Relaxed crystal structures

Rb2Cd2Si2O7 (P-31m), relaxed in r2SCAN:
{"group": "P-31m", "cell": {"a": 5.421, "c": 6.894}, "sites": [["Rb", "2c", "1/3", "2/3", 0], ["Cd", "2d", "1/3", "2/3", 0.5], ["Si", "2e", 0, 0, 0.2469], ["O", "1a", 0, 0, 0], ["O", "6k", 0.2911, 0, 0.3071]]}

Si7O13 (P21), relaxed in r2SCAN:
{"group": "P2_1", "cell": {"a": 16.798, "b": 5.013, "c": 7.416, "beta": 97.91}, "sites": [["Si", "2a", 0.0306, -0.0072, 0.1126], ["Si", "2a", 0.0246, 0.5166, 0.6176], ["Si", "2a", 0.2034, 0.0231, 0.0328], ["Si", "2a", 0.2001, 0.5203, 0.7859], ["Si", "2a", 0.3488, 0.4859, 0.5757], ["Si", "2a", 0.3523, -0.0138, 0.3289], ["Si", "2a", 0.5018, 0, 0.1248], ["O", "2a", 0.9805, 0.1866, 0.9605], ["O", "2a", 0.0204, 0.8179, 0.5365], ["O", "2a", 0.1254, 0.0719, 0.1348], ["O", "2a", 0.1187, 0.4255, 0.66], ["O", "2a", 0.2282, 0.2964, 0.9388], ["O", "2a", 0.1811, 0.7983, 0.8795], ["O", "2a", 0.2774, 0.9179, 0.1759], ["O", "2a", 0.2704, 0.5729, 0.6634], ["O", "2a", 0.376, 0.7263, 0.453], ["O", "2a", 0.3265, 0.2262, 0.4522], ["O", "2a", 0.4211, 0.4123, 0.734], ["O", "2a", 0.4285, 0.0781, 0.2338], ["O", "2a", 0.5253, 0.255, 0.0107]]}

Si12O23 (P1), relaxed in r2SCAN:
{"group": "P1", "cell": {"a": 4.908, "b": 4.816, "c": 24.414, "alpha": 88.42, "beta": 91.25, "gamma": 62.51}, "sites": [["Si", "1a", 0, 0, 0], ["Si", "1a", 0.2794, 0.2852, 0.9659], ["Si", "1a", 0.6038, 0.6272, 0.1689], ["Si", "1a", 0.2487, 0.2906, 0.3363], ["Si", "1a", 0.8937, 0.9467, 0.504], ["Si", "1a", 0.5386, 0.6037, 0.6716], ["Si", "1a", 0.1801, 0.2587, 0.8388], ["Si", "1a", -0.0571, 0.9662, 0.1266], ["Si", "1a", 0.5885, 0.6291, 0.2938], ["Si", "1a", 0.2335, 0.2853, 0.4615], ["Si", "1a", 0.8784, 0.9424, 0.6291], ["Si", "1a", 0.5187, 0.5962, 0.7964], ["O", "1a", 0.6548, 0.1084, 0.9731], ["O", "1a", 0.1757, 0.6205, 0.9944], ["O", "1a", -0.0301, 0.0734, 0.0648], ["O", "1a", 0.2637, 0.6838, 0.1505], ["O", "1a", 0.909, 0.3467, 0.3178], ["O", "1a", 0.554, 1.0028, 0.4854], ["O", "1a", 0.199, 0.6597, 0.653], ["O", "1a", 0.8388, 0.3164, 0.8211], ["O", "1a", 0.8443, 0.2618, 0.1651], ["O", "1a", 0.4936, 0.9275, 0.3313], ["O", "1a", 0.1383, 0.5834, 0.4991], ["O", "1a", 0.7835, 0.2405, 0.6668], ["O", "1a", 0.4189, 0.8929, 0.8347], ["O", "1a", 0.6889, 0.8419, 0.1279], ["O", "1a", 0.3312, 0.51, 0.2961], ["O", "1a", -0.0234, 0.1656, 0.4637], ["O", "1a", 0.6214, 0.823, 0.6315], ["O", "1a", 0.2654, 0.4711, 0.7972], ["O", "1a", 0.6138, 0.7278, 0.2312], ["O", "1a", 0.2587, 0.3852, 0.399], ["O", "1a", 0.9033, 1.0421, 0.5666], ["O", "1a", 0.5477, 0.6986, 0.7343], ["O", "1a", 0.1911, 0.3595, 0.9008]]}

Si10O19 (P1), relaxed in r2SCAN:
{"group": "P1", "cell": {"a": 4.884, "b": 4.795, "c": 20.378, "alpha": 95.06, "beta": 90.55, "gamma": 62.83}, "sites": [["Si", "1a", 0, 0, 0], ["Si", "1a", 0.2931, 0.2585, 0.9588], ["Si", "1a", 0.5276, 0.7601, 0.2029], ["Si", "1a", 0.1001, 0.5569, 0.4039], ["Si", "1a", 0.6733, 0.3461, 0.6054], ["Si", "1a", 0.2427, 0.1336, 0.8063], ["Si", "1a", 0.8852, 0.066, 0.152], ["Si", "1a", 0.4586, 0.8621, 0.3527], ["Si", "1a", 0.0317, 0.6516, 0.5542], ["Si", "1a", 0.5997, 0.4379, 0.7553], ["O", "1a", 0.6664, 0.0858, 0.9672], ["O", "1a", 0.1793, 0.6158, 0.9935], ["O", "1a", 0.9412, 0.1251, 0.0779], ["O", "1a", 0.1939, 0.8007, 0.1811], ["O", "1a", 0.7667, 0.5969, 0.3821], ["O", "1a", 0.3402, 0.3859, 0.5833], ["O", "1a", 0.9073, 0.176, 0.7855], ["O", "1a", 0.7709, 0.392, 0.1984], ["O", "1a", 0.3487, 0.1904, 0.3979], ["O", "1a", 0.9219, 0.9795, 0.5995], ["O", "1a", 0.4844, 0.7648, 0.8013], ["O", "1a", 0.6279, 0.9434, 0.153], ["O", "1a", 0.1971, 0.7463, 0.3551], ["O", "1a", 0.7705, 0.5354, 0.5566], ["O", "1a", 0.3431, 0.3145, 0.7557], ["O", "1a", 0.5134, 0.9109, 0.2776], ["O", "1a", 0.0859, 0.7017, 0.4791], ["O", "1a", 0.6581, 0.4909, 0.6807], ["O", "1a", 0.2303, 0.2839, 0.8806]]}

Si12O23 (P1), relaxed in r2SCAN:
{"group": "P1", "cell": {"a": 9.834, "b": 9.667, "c": 5.377, "alpha": 91.61, "beta": 88.85, "gamma": 119.26}, "sites": [["Si", "1a", 0.2375, 0.024, 0.697], ["Si", "1a", 0.7325, 0.0122, 0.6618], ["Si", "1a", 0.231, 0.4916, 0.6491], ["Si", "1a", 0.7397, 0.522, 0.6633], ["Si", "1a", -0.0085, 0.2318, 0.3024], ["Si", "1a", 0.4989, 0.2495, 0.3337], ["Si", "1a", 0.0072, 0.7617, 0.3439], ["Si", "1a", 0.5003, 0.7434, 0.3374], ["Si", "1a", 0.2552, 0.2351, 0.9652], ["Si", "1a", 0.7604, 0.279, -0.0085], ["Si", "1a", 0.2672, 0.769, 0.0064], ["Si", "1a", 0.7737, 0.7908, 0.0054], ["O", "1a", 0.7022, 0.1532, 0.7615], ["O", "1a", 0.206, 0.6201, 0.8124], ["O", "1a", 0.7143, 0.6625, 0.7795], ["O", "1a", 0.368, 0.0973, 0.4766], ["O", "1a", 0.8585, 0.0738, 0.4355], ["O", "1a", 0.3651, 0.5775, 0.4406], ["O", "1a", 0.8781, 0.5956, 0.459], ["O", "1a", 0.4174, 0.2923, 0.1135], ["O", "1a", 0.9205, 0.297, 0.0971], ["O", "1a", 0.4314, 0.8052, 0.1233], ["O", "1a", 0.9345, 0.8159, 0.1227], ["O", "1a", 0.1163, 0.1892, 0.1711], ["O", "1a", 0.6308, 0.2147, 0.2111], ["O", "1a", 0.1424, 0.7295, 0.2302], ["O", "1a", 0.6417, 0.7233, 0.2201], ["O", "1a", 0.0705, 0.3701, 0.5129], ["O", "1a", 0.5801, 0.3947, 0.532], ["O", "1a", 0.0742, 0.8995, 0.5604], ["O", "1a", 0.5678, 0.871, 0.5645], ["O", "1a", 0.2814, 0.3911, 0.8214], ["O", "1a", 0.7875, 0.4453, 0.8865], ["O", "1a", 0.2916, 0.9255, 0.8708], ["O", "1a", 0.7977, 0.9544, 0.8896]]}

Si12O23 (C2), relaxed in r2SCAN:
{"group": "C2", "cell": {"a": 58.171, "b": 4.982, "c": 7.357, "beta": 92.75}, "sites": [["Si", "4c", 0.2584, 0.9826, 0.8988], ["Si", "4c", 0.2575, 0.5161, 0.3947], ["Si", "4c", 0.3077, 0.0242, 0.0506], ["Si", "4c", 0.3074, 0.524, 0.2986], ["Si", "4c", 0.3503, 0.4826, 0.5706], ["Si", "4c", 0.3506, 0.9842, 0.8203], ["Si", "4c", 0.3934, -0.0045, 0.0846], ["Si", "4c", 0.3931, 0.496, 0.3341], ["Si", "4c", 0.4359, 0.493, 0.6012], ["Si", "4c", 0.4361, -0.0069, 0.8507], ["Si", "4c", 0.4787, -0.0063, 0.1173], ["Si", "4c", 0.4786, 0.4937, 0.3666], ["O", "4c", 0.2442, 0.1722, 0.0354], ["O", "4c", 0.2557, 0.8229, 0.4667], ["O", "4c", 0.2855, 0.0663, 0.9127], ["O", "4c", 0.2845, 0.4271, 0.3975], ["O", "4c", 0.3147, 0.3034, 0.1507], ["O", "4c", 0.3013, 0.8055, 0.2006], ["O", "4c", 0.3291, 0.9129, 0.9416], ["O", "4c", 0.3284, 0.5752, 0.4444], ["O", "4c", 0.3579, 0.7225, 0.7079], ["O", "4c", 0.3429, 0.2222, 0.6829], ["O", "4c", 0.3715, 0.4042, 0.4485], ["O", "4c", 0.3722, 0.0834, 0.9489], ["O", "4c", 0.4011, 0.248, 0.2108], ["O", "4c", 0.3854, 0.7481, 0.208], ["O", "4c", 0.4149, 0.9013, 0.9694], ["O", "4c", 0.4144, 0.5853, 0.4692], ["O", "4c", 0.4438, 0.7425, 0.7292], ["O", "4c", 0.4281, 0.2423, 0.7225], ["O", "4c", 0.4572, 0.4017, 0.4832], ["O", "4c", 0.4574, 0.0867, 0.9832], ["O", "4c", 0.4865, 0.2435, 0.2451], ["O", "4c", 0.4708, 0.7437, 0.2389], ["O", "2a", 0, 0.4006, 0], ["O", "2b", 0, 0.0858, 0.5]]}

Si12O23 (P21), relaxed in r2SCAN:
{"group": "P2_1", "cell": {"a": 8.3, "b": 4.964, "c": 24.24, "beta": 90.01}, "sites": [["Si", "2a", 0.1155, 0.2374, 0.9864], ["Si", "2a", 0.3961, 0.2386, 0.0207], ["Si", "2a", 0.4242, 0.3214, 0.1518], ["Si", "2a", 0.7789, 0.1703, 0.1932], ["Si", "2a", 0.239, 0.816, 0.1837], ["Si", "2a", 0.9191, 0.6643, 0.1395], ["Si", "2a", 0.7506, 0.29, 0.3219], ["Si", "2a", 0.094, 0.1813, 0.3636], ["Si", "2a", 0.5554, 0.7907, 0.3467], ["Si", "2a", 0.2189, 0.682, 0.3041], ["Si", "2a", 0.1006, 0.2997, 0.488], ["Si", "2a", 0.4382, 0.1698, 0.5299], ["O", "2a", 0.9845, 0.0208, 0.0105], ["O", "2a", 0.4878, 0.9511, 0.012], ["O", "2a", 0.8455, 0.6724, 0.078], ["O", "2a", 0.4, 0.3058, 0.0861], ["O", "2a", 0.296, 0.1258, 0.1822], ["O", "2a", 0.8182, 0.859, 0.1802], ["O", "2a", 0.6033, 0.2396, 0.1696], ["O", "2a", 0.3933, 0.6263, 0.1724], ["O", "2a", 0.91, 0.36, 0.1629], ["O", "2a", 0.1053, 0.7597, 0.1365], ["O", "2a", 0.1562, 0.7482, 0.2426], ["O", "2a", 0.7904, 0.2181, 0.2587], ["O", "2a", 0.6038, 0.1051, 0.3437], ["O", "2a", 0.1287, 0.8701, 0.3487], ["O", "2a", 0.9032, 0.2343, 0.3612], ["O", "2a", 0.7052, 0.6049, 0.3279], ["O", "2a", 0.1854, 0.371, 0.3195], ["O", "2a", 0.4098, 0.7381, 0.3044], ["O", "2a", 0.4958, 0.7162, 0.4082], ["O", "2a", 0.157, 0.2417, 0.4254], ["O", "2a", 0.9503, 0.1115, 0.5053], ["O", "2a", 0.4646, 0.8591, 0.5128], ["O", "2a", 0.2488, 0.24, 0.5291]]}
